Relaxed structures: CsRb2Au3As2

In CsRb2Au3As2, a fraction x of the As atoms was replaced by Sb. Every composition used one cell of 8 atoms with 2 of these sites, and the atoms and the lattice relaxed.

CsRb2Au3As2 (R-3m), relaxed in HSE06 (VASP):
{"group": "R-3m", "cell": {"a": 6.493, "c": 20.877}, "sites": [["As", "6c", 0, 0, 0.2457], ["Au", "9d", 0, 0.5, 0.5], ["Cs", "3a", 0, 0, 0], ["Rb", "6c", 0, 0, 0.4131]]}

CsRb2Au3As2 (R-3m), relaxed in PBEsol (VASP):
{"group": "R-3m", "cell": {"a": 6.294, "c": 20.797}, "sites": [["As", "6c", 0, 0, 0.2489], ["Au", "9d", 0, 0.5, 0.5], ["Cs", "3a", 0, 0, 0], ["Rb", "6c", 0, 0, 0.4144]]}

CsRb2Au3As2 (R-3m), relaxed in OFR2 (VASP):
{"group": "R-3m", "cell": {"a": 6.322, "c": 20.714}, "sites": [["As", "6c", 0, 0, 0.249], ["Au", "9d", 0, 0.5, 0.5], ["Cs", "3a", 0, 0, 0], ["Rb", "6c", 0, 0, 0.4145]]}

CsRb2Au3SbAs (R3m), relaxed in PBEsol (VASP):
{"group": "R3m", "cell": {"a": 6.406, "c": 21.266}, "sites": [["As", "3a", 0, 0, 0.2519], ["Au", "9b", 0.1736, 0.3471, 0.8354], ["Cs", "3a", 0, 0, 0.996], ["Rb", "3a", 0, 0, 0.4145], ["Rb", "3a", 0, 0, 0.5809], ["Sb", "3a", 0, 0, 0.7503]]}

CsRb2Au3SbAs (R3m), relaxed in r2SCAN (VASP):
{"group": "R3m", "cell": {"a": 6.57, "c": 21.262}, "sites": [["As", "3a", 0, 0, 0.7493], ["Au", "9b", 0.017, 0.5085, 0.4982], ["Cs", "3a", 0, 0, 0.0042], ["Rb", "3a", 0, 0, 0.4194], ["Rb", "3a", 0, 0, 0.5856], ["Sb", "3a", 0, 0, 0.2471]]}

CsRb2Au3SbAs (R3m), relaxed in OFR2 (VASP):
{"group": "R3m", "cell": {"a": 6.44, "c": 21.173}, "sites": [["As", "3a", 0, 0, 0.2521], ["Au", "9b", 0.1742, 0.3483, 0.8352], ["Cs", "3a", 0, 0, 0.9962], ["Rb", "3a", 0, 0, 0.4144], ["Rb", "3a", 0, 0, 0.5809], ["Sb", "3a", 0, 0, 0.7507]]}

CsRb2Au3Sb2 (R-3m), relaxed in HSE06 (VASP):
{"group": "R-3m", "cell": {"a": 6.66, "c": 22.116}, "sites": [["Au", "9d", 0, 0.5, 0.5], ["Cs", "3a", 0, 0, 0], ["Rb", "6c", 0, 0, 0.4174], ["Sb", "6c", 0, 0, 0.2498]]}

CsRb2Au3Sb2 (R-3m), relaxed in PBEsol (VASP):
{"group": "R-3m", "cell": {"a": 6.439, "c": 21.926}, "sites": [["Au", "9d", 0, 0.5, 0.5], ["Cs", "3a", 0, 0, 0], ["Rb", "6c", 0, 0, 0.4191], ["Sb", "6c", 0, 0, 0.2532]]}
